Relaxed structures from a DFT study of these cases:
- Hf on Ga's site with added H near the interface of amorphous Al2O3 on amorphous InGaZnO4
- Hf on Ga's site near the interface of amorphous Al2O3 on amorphous InGaZnO4

They can include metastable forms and reference structures, such as a clean host or a free molecule. Learned potentials proposed many of the starting structures, and made any amorphous part.

A periodic cell (Al52Ga19HHfIn20O158Zn20, charge +2), relaxed in r2SCAN:
271
Lattice="11 0 0 0 11 0 0 0 25.6374" pbc="T T T"
Ga 8.284 3.767 0.288
O 7.606 9.487 0.277
O 0.271 9.915 0.278
Zn 6.952 0.29 0.476
In 2.58 3.943 0.517
Zn 3.591 0.522 0.567
O 5.671 7.261 0.746
Ga 5.7 5.335 1.06
O 8.965 5.345 1.055
In 10.951 6.122 1.13
O 5.896 3.263 1.171
In 3.521 7.497 1.182
O 1.364 7.713 1.17
In 9.428 9.053 1.156
O 3.851 5.385 1.382
O 3.394 9.769 1.474
O 3.123 2.159 1.58
O 9.043 2.647 1.568
Zn 10.952 2.856 1.651
O 0.46 0.948 1.774
Zn 1.524 9.647 1.842
O 5.776 0.344 2.045
O 0.897 4.447 2.194
Ga 5.846 2.091 2.528
O 9.765 7.472 2.622
O 8.944 10.418 2.722
O 6.399 5.611 2.863
Zn 8.489 5.795 2.907
Ga 10.518 0.241 3.174
In 4.629 9.976 3.164
O 4.207 7.846 3.313
Ga 2.914 1.874 3.356
Zn 8.826 2.806 3.471
O 0.591 9.672 3.591
O 1.27 6.702 3.817
O 7.131 1.948 3.854
O 4.626 2.606 3.864
Zn 4.989 4.655 3.9
Ga 1.35 4.828 3.954
Ga 10.922 7.909 4.034
O 3.147 0.183 4.066
O 9.235 4.515 4.204
In 6.133 7.389 4.178
O 1.692 2.819 4.305
O 9.994 1.45 4.421
O 6.234 9.492 4.406
In 7.782 10.96 4.508
O 3.215 5.074 4.551
Zn 3.014 7.066 4.721
Zn 1.943 10.042 5.013
O 7.956 6.958 5.053
Ga 5.811 2.321 5.465
O 6.132 4.172 5.476
Zn 0.053 2.598 5.629
O 0.742 4.628 5.794
In 8.187 4.989 5.886
O 10.843 7.948 5.883
O 5.086 6.747 5.962
O 2.69 8.515 6.031
O 8.936 10.08 6
In 2.782 3.663 6.079
O 6.88 1.016 6.184
O 4.21 2.13 6.547
In 8.742 8.154 6.724
O 1.074 10.552 6.706
Zn 0.176 6.171 6.766
In 4.636 8.39 7.04
Zn 2.706 0.726 7.111
O 1.504 2.336 7.118
O 9.805 2.233 7.21
Zn 5.622 5.255 7.214
In 10.12 0.069 7.434
O 9.306 6.191 7.374
Ga 1.16 8.723 7.401
O 4.425 10.425 7.359
O 7.415 4.297 7.713
O 3.886 4.403 7.781
O 6.821 8.703 7.825
In 6.54 10.849 7.856
O 1.566 6.961 8.043
O 10.297 8.901 8.353
In 8.1 2.493 8.502
Ga 4.379 2.613 8.459
Zn 2.435 5.385 8.647
O 8.43 0.253 8.719
O 6.064 1.898 8.707
In 0.23 2.883 8.723
Zn 8.359 5.542 8.99
O 3.282 1.119 9.072
O 6.107 6.108 9.06
O 2.018 9.593 9.059
O 4.264 8.329 9.19
Ga 3.971 10.308 9.209
O 10.989 0.887 9.472
O 9.499 3.874 9.567
O 1.617 4.015 9.752
In 6.331 8.149 9.923
Ga 9.991 8.119 10.02
O 5.693 10.474 9.966
Zn 1.721 0.316 10.161
O 8.39 7.147 10.229
O 4.477 3.447 10.262
Ga 5.173 5.207 10.328
O 3.425 6.083 10.264
Hf 2.513 8 10.328
Zn 6.026 1.493 10.635
O 0.525 7.246 10.569
In 9.321 0.328 10.683
O 7.945 1.921 10.728
Ga 2.737 3.256 11.064
H 3.171 5.593 11.146
O 9.74 9.439 11.369
O 2.992 9.8 11.411
O 2.029 1.665 11.539
In 9.312 3.228 11.621
O 5.763 5.837 11.906
In 0.986 5.806 12.046
O 5.864 8.604 11.975
Zn 7.681 6.417 12.081
Zn 4.982 10.328 12.118
O 5.081 1.256 12.258
O 0.106 3.905 12.33
O 2.872 4.673 12.256
O 2.512 7.449 12.3
O 10.104 1.221 12.519
O 8.284 4.697 12.545
Ga 0.931 1.355 12.954
Ga 2.133 9.128 13.081
Zn 4.521 5.082 13.245
Ga 9.695 9.019 13.208
O 8.238 7.859 13.319
O 0.391 8.361 13.57
Ga 5.874 2.029 13.686
Ga 6.562 8.556 13.72
O 1.55 10.811 13.741
O 7.72 2.2 13.781
O 0.203 5.778 13.934
O 5.846 3.87 13.979
Al 7.718 4.071 14.088
O 6.237 10.31 14.074
Al 10.991 4.058 14.208
O 0.866 2.501 14.334
O 9.506 10.097 14.683
In 9.236 1.185 14.826
O 3.085 9.127 14.78
O 9.371 3.695 14.913
Al 0.508 7.174 14.888
O 7.473 5.63 15.041
O 4.116 5.813 15.146
O 5.661 7.688 15.225
O 5.294 1.516 15.395
Al 3.7 7.595 15.481
Al 1.986 10.459 15.47
O 2.024 6.838 15.647
Al 6.169 0 15.68
O 3.059 3.459 15.757
Al 5.82 5.756 15.751
O 0.673 4.293 16.035
Al 2.429 5.092 16.024
O 10.166 7.362 15.95
Al 1.395 2.536 16.068
O 2.257 1.007 16.215
Al 8.547 6.605 16.162
O 7.796 0.377 16.271
O 8.097 8.397 16.309
Al 9.779 9.136 16.261
O 0.564 9.681 16.261
Al 4.577 2.835 16.386
O 10.518 1.9 16.532
Al 9.73 3.57 16.732
O 5.69 4.213 16.744
O 5.463 9.814 16.773
Al 6.475 8.316 16.918
O 8.89 5.166 17.204
O 8.005 2.857 17.298
O 6.68 6.477 17.313
O 3.929 7.726 17.318
Al 7.221 4.392 17.629
O 2.777 10.207 17.631
Al 7.847 1.197 17.824
O 2.504 5.275 17.796
O 4.284 2.02 17.906
Al 4.218 9.37 17.922
O 1.549 2.619 18.003
Al 1.039 9.658 17.972
Al 2.648 1.096 18.088
O 10.123 9.195 18.34
Al 2.69 6.917 18.36
O 10.321 3.559 18.5
O 1.345 8.026 18.503
Al 10.878 1.818 18.6
Al 1.144 4.344 18.614
O 6.431 0.559 18.657
O 6.665 8.56 18.704
O 0.876 0.236 18.77
O 9.297 0.87 18.767
O 0.114 5.806 18.829
Al 7.172 6.855 19.146
Al 9.442 5.122 19.171
O 8.927 6.931 19.245
Al 10.685 7.5 19.189
O 7.425 4.848 19.324
Al 5.092 1.585 19.464
Al 9.462 10.331 19.602
O 4.523 9.394 19.684
O 3.327 0.936 19.84
Al 6.353 10.024 19.826
O 3.412 6.796 19.955
O 1.855 4.281 20.316
O 0.451 1.941 20.394
O 5.981 2.876 20.422
O 5.917 6.463 20.355
O 7.99 10.177 20.484
Al 0.964 0.223 20.673
Al 6.132 4.693 20.794
Al 4.812 7.815 20.792
O 2.072 9.795 20.832
O 5.549 0.431 20.888
O 9.744 4.806 20.9
O 0.102 7.549 20.925
Al 3.733 10.555 20.934
O 10.45 10.355 21.019
Al 2.907 5.517 21.061
Al 1.262 3.033 21.452
O 6.173 8.849 21.482
O 4.348 4.641 21.632
Al 6.593 1.741 21.805
Al 0.006 5.872 21.773
Al 1.652 8.216 21.767
O 1.762 6.309 22.143
O 3.579 8.233 22.057
Al 7.597 9.656 22.132
O 8.275 2.395 22.219
O 7.193 4.917 22.288
Al 8.891 4.255 22.374
O 0.973 0.511 22.483
O 2.663 2.511 22.495
O 0.352 3.973 22.609
O 3.832 10.968 22.726
Al 10.602 10.266 22.838
Al 4.115 3.435 22.914
O 6.986 0.146 22.984
O 9.058 9.11 22.981
O 5.614 2.513 23.088
O 9.759 6.008 23.064
Al 2.435 0.893 23.281
O 0.756 8.889 23.274
Al 6.586 5.803 23.706
O 5.024 6.465 23.66
Al 4.117 7.919 23.69
Al 5.332 10.835 23.668
Al 8.726 1.767 23.834
Al 9.259 7.509 23.789
O 9.997 0.549 24.167
O 9.308 3.581 24.202
O 7.564 7.209 24.233
Al 0.105 3.916 24.325
O 5.346 9.157 24.27
O 4.05 3.528 24.687
O 2.8 8.022 24.812
O 2.12 0.526 24.931
Al 5.709 2.7 24.98
Al 1.033 8.413 25.024
O 5.179 0.874 25.099
O 7.495 1.989 25.118
O 6.686 4.65 25.089
O 1.015 5.125 25.209
Al 6.538 8.261 25.245
O 10.261 7.678 25.251
O 0.558 2.563 25.362
Al 0.435 0.732 25.513

A periodic cell (Al52Ga19HHfIn20O158Zn20, charge +2), relaxed in r2SCAN:
271
Lattice="11 0 0 0 11 0 0 0 25.6374" pbc="T T T"
Ga 8.29 3.769 0.29
O 7.611 9.493 0.275
O 0.278 9.921 0.28
Zn 6.961 0.298 0.476
In 2.586 3.948 0.511
Zn 3.601 0.525 0.563
O 5.683 7.262 0.752
Ga 5.704 5.337 1.069
O 8.967 5.345 1.065
In 10.951 6.129 1.135
O 5.899 3.27 1.172
In 3.527 7.497 1.174
O 1.368 7.716 1.171
In 9.431 9.059 1.158
O 3.853 5.389 1.377
O 3.399 9.766 1.461
O 3.124 2.166 1.572
O 9.04 2.65 1.579
Zn 10.948 2.857 1.652
O 0.464 0.952 1.78
Zn 1.529 9.65 1.843
O 5.772 0.354 2.034
O 0.889 4.447 2.197
Ga 5.837 2.098 2.528
O 9.748 7.475 2.629
O 8.94 10.426 2.721
O 6.391 5.611 2.883
Zn 8.481 5.789 2.915
In 4.639 9.972 3.146
Ga 10.512 0.251 3.177
Ga 2.902 1.879 3.345
O 4.204 7.844 3.312
Zn 8.812 2.809 3.481
O 0.578 9.672 3.582
O 1.246 6.704 3.816
O 7.115 1.95 3.86
O 4.612 2.612 3.862
Zn 4.984 4.655 3.925
O 3.152 0.182 4.029
Ga 1.331 4.829 3.953
Ga 10.906 7.918 4.035
O 9.195 4.516 4.232
In 6.117 7.39 4.207
O 1.671 2.8 4.309
O 9.974 1.447 4.434
O 6.234 9.493 4.393
O 3.195 5.071 4.543
In 7.777 10.961 4.511
Zn 2.999 7.062 4.697
Zn 1.95 10.067 4.98
O 7.929 6.96 5.096
Ga 5.782 2.306 5.468
O 6.094 4.16 5.521
Zn 0.019 2.605 5.655
O 0.722 4.625 5.784
In 8.132 4.986 5.911
O 10.826 7.939 5.891
O 5.058 6.742 5.992
O 2.66 8.516 5.998
O 8.9 10.059 6.015
In 2.755 3.644 6.059
O 6.866 1.013 6.186
O 4.16 2.095 6.526
O 1.01 10.58 6.627
Zn 0.141 6.148 6.773
In 8.713 8.141 6.769
Zn 2.621 0.714 7.146
In 4.58 8.383 7.061
O 9.778 2.236 7.228
O 1.471 2.367 7.166
Zn 5.575 5.269 7.298
Ga 1.115 8.72 7.301
In 10.08 0.066 7.431
O 9.29 6.165 7.396
O 4.425 10.423 7.362
O 7.369 4.328 7.766
O 3.825 4.37 7.769
O 6.787 8.69 7.854
In 6.516 10.837 7.856
O 1.511 6.971 8.075
Ga 4.338 2.596 8.421
O 10.237 8.86 8.375
In 8.063 2.489 8.496
Zn 2.383 5.335 8.64
O 8.392 0.254 8.717
O 6.028 1.892 8.669
In 0.203 2.85 8.788
O 2.008 9.555 8.854
Zn 8.367 5.498 9.028
O 3.238 1.108 9.081
O 5.926 6.09 9.151
O 4.225 8.367 9.221
Ga 3.949 10.316 9.207
O 10.944 0.833 9.457
O 9.458 3.828 9.596
O 1.567 4 9.868
In 6.272 8.103 9.914
Ga 9.943 8.052 10.038
O 5.646 10.506 10.023
Hf 2.337 7.951 10.148
Zn 1.623 0.186 10.178
O 4.472 3.424 10.243
O 3.172 6.1 10.239
O 8.323 7.097 10.223
Ga 4.858 5.309 10.427
Zn 5.936 1.639 10.607
In 9.278 0.293 10.682
O 7.885 1.875 10.743
O 0.472 7.174 10.658
Ga 2.812 3.115 11.082
O 9.674 9.392 11.347
O 2.511 9.725 11.277
O 1.981 1.581 11.502
In 9.201 3.18 11.667
In 1.202 5.465 11.762
O 5.562 5.907 11.993
O 5.864 8.591 12.015
Zn 7.537 6.395 12.06
Zn 5.418 10.43 12.155
O 5.13 1.299 12.301
O 0.01 3.791 12.309
H 3.708 7.298 12.341
O 2.874 4.335 12.44
O 2.748 7.465 12.362
O 10.075 1.13 12.542
O 8.174 4.696 12.516
Ga 0.907 1.367 12.943
Ga 2.128 9.225 13.055
Ga 9.721 8.96 13.173
Zn 4.454 4.933 13.323
O 8.251 7.803 13.305
O 0.466 8.362 13.462
Ga 5.942 2.053 13.734
O 0.557 5.71 13.745
O 7.794 2.23 13.816
Ga 6.605 8.508 13.771
O 1.557 10.859 13.79
O 5.882 3.866 14.044
Al 7.744 4.111 14.117
O 6.359 10.3 14.08
Al 0.043 4.079 14.15
O 0.859 2.502 14.332
Al 0.608 7.118 14.718
O 9.523 10.033 14.651
In 9.3 1.13 14.813
O 3.112 9.152 14.764
O 9.414 3.856 14.89
O 7.455 5.658 15.054
O 4.119 5.833 15.174
O 5.683 7.699 15.248
O 5.333 1.502 15.414
Al 3.701 7.62 15.497
Al 2.019 10.473 15.496
O 2.032 6.878 15.672
O 10.211 7.325 15.728
Al 6.223 10.995 15.695
O 3.079 3.475 15.756
Al 5.813 5.773 15.793
O 0.69 4.322 16.022
Al 2.439 5.117 16.016
Al 1.411 2.559 16.053
Al 8.624 6.581 16.078
O 2.271 1.033 16.227
Al 9.842 9.082 16.199
O 7.849 0.374 16.271
O 8.164 8.337 16.34
O 0.579 9.69 16.264
Al 4.593 2.84 16.389
O 10.516 1.93 16.495
Al 9.762 3.616 16.7
O 5.7 4.214 16.762
O 5.515 9.805 16.777
Al 6.528 8.3 16.946
O 8.909 5.21 17.205
O 8.029 2.89 17.269
O 3.944 7.745 17.324
O 6.636 6.473 17.36
Al 7.238 4.422 17.63
O 2.795 10.213 17.603
Al 7.883 1.229 17.81
O 2.519 5.29 17.794
O 4.293 2.027 17.907
Al 4.242 9.386 17.913
O 1.553 2.637 17.998
Al 1.05 9.662 17.976
Al 2.656 1.112 18.085
Al 2.709 6.93 18.362
O 10.153 9.184 18.351
O 10.333 3.58 18.485
O 1.37 8.039 18.526
O 6.461 0.587 18.644
Al 10.895 1.841 18.603
Al 1.16 4.364 18.609
O 6.714 8.576 18.72
O 0.901 0.25 18.763
O 9.325 0.883 18.759
O 0.128 5.824 18.831
Al 9.46 5.135 19.183
Al 7.196 6.86 19.162
Al 10.704 7.513 19.216
O 7.455 4.851 19.333
O 8.948 6.938 19.291
Al 5.112 1.598 19.456
Al 9.48 10.338 19.592
O 4.548 9.408 19.673
O 3.342 0.944 19.836
Al 6.379 10.043 19.82
O 3.437 6.804 19.955
O 1.87 4.295 20.314
O 0.467 1.953 20.392
O 5.995 2.886 20.421
O 5.941 6.472 20.369
O 8.012 10.208 20.487
Al 0.983 0.233 20.668
Al 6.15 4.7 20.797
Al 4.834 7.826 20.79
O 2.093 9.805 20.832
O 5.568 0.443 20.878
O 9.774 4.801 20.908
O 0.126 7.551 20.947
Al 3.753 10.565 20.927
O 10.471 10.36 21.01
Al 2.929 5.526 21.06
Al 1.28 3.044 21.45
O 6.191 8.866 21.48
O 4.367 4.648 21.632
Al 6.608 1.751 21.802
Al 0.034 5.87 21.788
Al 1.674 8.223 21.772
O 3.601 8.243 22.055
Al 7.616 9.67 22.128
O 8.289 2.402 22.218
O 1.791 6.314 22.153
O 7.208 4.922 22.293
Al 8.904 4.261 22.375
O 0.986 0.519 22.479
O 2.681 2.514 22.487
O 0.383 3.984 22.619
O 3.85 10.976 22.721
Al 10.618 10.273 22.832
Al 4.13 3.441 22.911
O 7 0.156 22.986
O 9.073 9.116 22.977
O 5.629 2.522 23.087
O 9.775 6.011 23.07
Al 2.449 0.897 23.276
O 0.772 8.9 23.277
Al 6.599 5.807 23.71
O 5.037 6.471 23.667
Al 4.128 7.923 23.69
Al 5.347 10.839 23.668
Al 8.735 1.77 23.832
Al 9.27 7.515 23.787
O 10.009 0.555 24.164
O 9.32 3.585 24.203
O 7.577 7.215 24.234
Al 0.115 3.92 24.329
O 5.355 9.162 24.273
O 4.059 3.533 24.683
O 2.806 8.021 24.809
O 2.129 0.532 24.927
Al 5.718 2.707 24.978
Al 1.04 8.418 25.025
O 5.189 0.881 25.095
O 7.506 1.996 25.119
O 6.695 4.654 25.093
O 1.019 5.131 25.216
Al 6.547 8.263 25.246
O 10.267 7.685 25.253
O 0.566 2.567 25.367
Al 0.445 0.737 25.512

A periodic cell (Al52Ga19HHfIn20O158Zn20, charge +2), relaxed in r2SCAN:
271
Lattice="11 0 0 0 11 0 0 0 25.6374" pbc="T T T"
Ga 8.283 3.76 0.292
O 7.599 9.482 0.279
O 0.274 9.911 0.284
Zn 6.949 0.286 0.466
In 2.577 3.923 0.515
Zn 3.596 0.504 0.552
O 5.665 7.264 0.769
Ga 5.692 5.329 1.058
O 8.955 5.337 1.069
In 10.938 6.115 1.113
In 9.425 9.054 1.147
O 5.887 3.255 1.173
In 3.508 7.483 1.187
O 1.356 7.707 1.181
O 3.843 5.372 1.386
O 3.396 9.757 1.469
O 3.129 2.133 1.58
O 9.042 2.638 1.574
Zn 10.947 2.842 1.652
O 0.469 0.939 1.782
Zn 1.526 9.645 1.846
O 5.783 0.332 2.044
O 0.896 4.436 2.179
Ga 5.841 2.08 2.526
O 9.759 7.468 2.606
O 8.958 10.406 2.729
O 6.375 5.597 2.867
Zn 8.473 5.802 2.917
Ga 10.527 0.235 3.186
In 4.631 9.963 3.154
Ga 2.906 1.818 3.349
O 4.16 7.842 3.347
Zn 8.822 2.804 3.476
O 0.606 9.667 3.604
O 7.126 1.946 3.853
O 4.611 2.568 3.868
Zn 4.971 4.624 3.884
Ga 1.361 4.805 3.924
O 1.258 6.69 3.851
Ga 10.913 7.914 4.006
O 3.139 0.131 4.087
O 9.193 4.516 4.221
In 6.09 7.375 4.18
O 1.692 2.772 4.292
O 9.986 1.442 4.428
O 6.233 9.477 4.39
O 3.203 5.049 4.543
In 7.773 10.952 4.495
Zn 3 7.039 4.767
O 7.916 6.949 5.03
Zn 1.952 9.983 5.055
Ga 5.79 2.297 5.466
O 6.078 4.155 5.486
Zn 0.034 2.594 5.635
O 0.717 4.573 5.728
In 8.09 4.975 5.875
O 10.785 7.941 5.854
In 2.777 3.609 6.045
O 5.044 6.746 5.986
O 8.923 10.082 6.001
O 6.863 0.993 6.171
O 2.612 8.428 6.164
Zn 10.991 6.101 6.533
O 4.196 2.087 6.555
In 8.696 8.155 6.71
O 1.059 10.553 6.718
Zn 2.697 0.711 7.137
O 1.496 2.341 7.145
In 4.638 8.381 7.094
O 9.793 2.249 7.219
Zn 5.593 5.271 7.278
O 9.222 6.186 7.347
In 10.098 0.093 7.42
Ga 1.095 8.744 7.447
O 4.41 10.409 7.384
O 7.361 4.301 7.729
O 3.866 4.371 7.728
O 6.816 8.697 7.824
In 6.542 10.85 7.861
O 1.287 6.744 8.013
O 10.297 8.85 8.359
In 8.093 2.508 8.514
Ga 4.383 2.607 8.462
O 8.431 0.246 8.719
O 6.065 1.895 8.7
Zn 2.48 5.272 8.686
In 0.227 2.877 8.762
H 0.788 6.774 8.879
Zn 8.305 5.543 8.999
O 3.279 1.09 9.087
O 6.04 6.112 9.122
O 1.973 9.477 9.095
O 4.308 8.386 9.246
Ga 4.02 10.324 9.269
O 10.981 0.859 9.443
O 9.486 3.889 9.556
O 1.595 3.991 9.846
In 6.367 8.154 9.945
O 5.756 10.506 9.971
Zn 1.697 0.251 10.135
Ga 10.01 8.106 10.062
O 4.457 3.466 10.229
O 3.29 6.123 10.195
O 8.4 7.144 10.23
Ga 4.97 5.31 10.403
O 0.594 7.172 10.462
Hf 2.632 7.993 10.463
Zn 6.044 1.502 10.64
In 9.327 0.324 10.687
O 7.959 1.922 10.72
Ga 2.799 3.177 11.113
O 9.771 9.431 11.368
O 2.002 1.595 11.502
O 3.09 9.83 11.451
In 9.294 3.243 11.624
In 1.254 5.632 11.919
O 5.704 5.883 11.946
O 5.892 8.633 11.975
Zn 7.63 6.419 12.089
Zn 5.015 10.368 12.193
O 5.096 1.31 12.266
O 0.101 3.849 12.301
O 2.571 7.462 12.404
O 10.097 1.184 12.527
O 2.894 4.403 12.461
O 8.26 4.712 12.534
Ga 0.928 1.361 12.947
Ga 2.16 9.163 13.127
Ga 9.703 9.019 13.213
Zn 4.499 5.066 13.269
O 8.242 7.866 13.312
O 0.41 8.399 13.548
Ga 5.89 2.077 13.7
Ga 6.567 8.556 13.726
O 7.743 2.225 13.784
O 0.388 5.754 13.811
O 1.576 10.836 13.766
O 5.875 3.906 14.021
Al 7.74 4.097 14.097
O 6.219 10.316 14.069
Al 0.028 4.072 14.159
O 0.855 2.494 14.337
O 9.502 10.099 14.682
In 9.257 1.193 14.822
Al 0.551 7.147 14.795
O 3.111 9.159 14.815
O 9.402 3.759 14.893
O 7.484 5.654 15.046
O 4.119 5.829 15.174
O 5.678 7.699 15.23
O 5.294 1.533 15.394
Al 3.706 7.607 15.493
Al 2.004 10.48 15.5
Al 6.168 0.016 15.676
O 2.026 6.869 15.66
O 3.061 3.476 15.768
Al 5.827 5.759 15.754
O 10.187 7.353 15.841
O 0.674 4.316 16.024
Al 2.434 5.116 16.018
Al 1.403 2.558 16.063
Al 8.579 6.611 16.136
O 2.267 1.033 16.229
Al 9.813 9.122 16.23
O 7.794 0.4 16.256
O 8.132 8.389 16.335
O 0.568 9.705 16.271
Al 4.58 2.853 16.39
O 10.521 1.923 16.527
Al 9.761 3.608 16.712
O 5.698 4.222 16.756
O 5.484 9.823 16.778
Al 6.497 8.32 16.924
O 8.907 5.196 17.207
O 8.024 2.883 17.283
O 6.674 6.483 17.326
O 3.939 7.741 17.327
Al 7.235 4.414 17.626
O 2.783 10.221 17.628
Al 7.858 1.221 17.808
O 2.505 5.29 17.796
O 4.29 2.034 17.91
Al 4.227 9.384 17.918
O 1.551 2.636 18.007
Al 1.043 9.668 17.98
Al 2.652 1.117 18.09
Al 2.697 6.93 18.361
O 10.139 9.194 18.35
O 10.33 3.58 18.495
O 1.358 8.041 18.521
Al 10.881 1.835 18.593
Al 1.151 4.36 18.616
O 6.445 0.582 18.656
O 6.677 8.573 18.711
O 0.883 0.249 18.773
O 9.303 0.879 18.757
O 0.123 5.824 18.842
Al 7.181 6.865 19.148
Al 9.451 5.136 19.174
Al 10.692 7.516 19.204
O 7.437 4.857 19.326
O 8.935 6.942 19.267
Al 5.103 1.601 19.461
Al 9.467 10.34 19.595
O 4.531 9.409 19.683
O 3.333 0.953 19.843
Al 6.363 10.041 19.819
O 3.421 6.804 19.957
O 1.863 4.29 20.32
O 0.45 1.951 20.394
O 5.986 2.889 20.427
O 5.929 6.475 20.364
O 7.997 10.19 20.484
Al 0.965 0.234 20.671
Al 6.143 4.704 20.793
Al 4.818 7.827 20.789
O 2.08 9.808 20.839
O 5.558 0.444 20.888
O 9.753 4.811 20.903
O 0.107 7.561 20.941
Al 3.74 10.571 20.927
O 10.453 10.362 21.016
Al 2.915 5.526 21.062
Al 1.265 3.04 21.45
O 6.174 8.863 21.489
O 4.356 4.653 21.64
Al 6.598 1.752 21.803
Al 0.012 5.88 21.774
Al 1.66 8.223 21.769
O 1.767 6.311 22.148
O 3.585 8.229 22.062
Al 7.604 9.664 22.127
O 8.281 2.401 22.222
O 7.2 4.92 22.294
Al 8.9 4.258 22.375
O 0.971 0.52 22.484
O 2.667 2.515 22.495
O 0.35 3.969 22.613
O 3.838 10.972 22.723
Al 10.606 10.269 22.834
Al 4.119 3.439 22.913
O 6.995 0.152 22.989
O 9.061 9.112 22.981
O 5.618 2.518 23.091
O 9.762 6.008 23.069
Al 2.437 0.895 23.276
O 0.763 8.898 23.279
Al 6.59 5.8 23.712
O 5.028 6.466 23.693
Al 4.115 7.916 23.696
Al 5.339 10.831 23.66
Al 8.725 1.764 23.835
Al 9.257 7.51 23.785
O 9.999 0.548 24.173
O 9.312 3.578 24.212
O 7.566 7.207 24.244
Al 0.108 3.908 24.326
O 5.341 9.157 24.277
O 4.049 3.523 24.688
O 2.796 8.014 24.819
O 2.122 0.518 24.925
Al 5.708 2.696 24.979
Al 1.032 8.413 25.024
O 5.184 0.869 25.095
O 7.496 1.99 25.122
O 6.685 4.648 25.097
O 1.015 5.12 25.207
O 10.261 7.678 25.247
Al 6.529 8.254 25.251
O 0.569 2.559 25.368
Al 0.439 0.727 25.511
